Relaxed surfaces of TiRu2Mg2 (I4/mmm)

Miller indices refer to the conventional cell with roughly a = 3.1 Å, c = 16.6 Å. A slab's termination, or an adsorbate's site, needn't be the most stable one. Unless it was free, the lattice is the bulk crystal's, which may come from another functional.

A (001) slab (2 Mg, 2 Ru and 1 Ti atoms), relaxed in RPBE:
5
Lattice="3.1361 0 0 0 3.1361 0 0 0 20.9432" pbc="T T F"
Mg 0 0 7.377
Ru 1.568 1.568 8.991
Ti 0 0 10.472
Ru 1.568 1.568 11.952
Mg 0 0 13.566

A (001) slab with H added as an adsorbate (1 H, 8 Mg, 8 Ru and 4 Ti atoms), relaxed in RPBE with the first 12 atoms held:
21
Lattice="6.2722 0 0 0 6.2722 0 0 0 20.9432" pbc="T T F"
Mg 0 0 6.127
Mg 3.136 0 6.127
Mg 0 3.136 6.127
Mg 3.136 3.136 6.127
Ru 1.568 1.568 7.741
Ru 4.704 1.568 7.741
Ru 1.568 4.704 7.741
Ru 4.704 4.704 7.741
Ti 0 0 9.222
Ti 3.136 0 9.222
Ti 0 3.136 9.222
Ti 3.136 3.136 9.222
Ru 4.704 1.568 10.683
Ru 1.568 4.704 10.683
Ru 4.704 4.704 10.676
Ru 1.568 1.568 10.764
Mg 3.162 3.162 12.277
Mg 6.247 3.162 12.277
Mg 3.162 6.247 12.277
Mg 6.247 6.247 12.277
H 1.568 1.568 12.508

A (001) slab with CO added as an adsorbate (1 C, 8 Mg, 1 O, 8 Ru and 4 Ti atoms), relaxed in RPBE with the first 12 atoms held:
22
Lattice="6.2722 0 0 0 6.2722 0 0 0 20.9432" pbc="T T F"
Mg 0 0 6.127
Mg 3.136 0 6.127
Mg 0 3.136 6.127
Mg 3.136 3.136 6.127
Ru 1.568 1.568 7.741
Ru 4.704 1.568 7.741
Ru 1.568 4.704 7.741
Ru 4.704 4.704 7.741
Ti 0 0 9.222
Ti 3.136 0 9.222
Ti 0 3.136 9.222
Ti 3.136 3.136 9.222
Ru 4.704 1.57 10.678
Ru 1.568 4.706 10.678
Ru 4.704 4.706 10.67
Ru 1.568 1.569 11.031
Mg 3.236 3.237 12.307
Mg 6.172 3.237 12.307
Mg 3.236 6.174 12.308
Mg 6.173 6.174 12.308
C 1.568 1.569 12.89
O 1.568 1.573 14.121
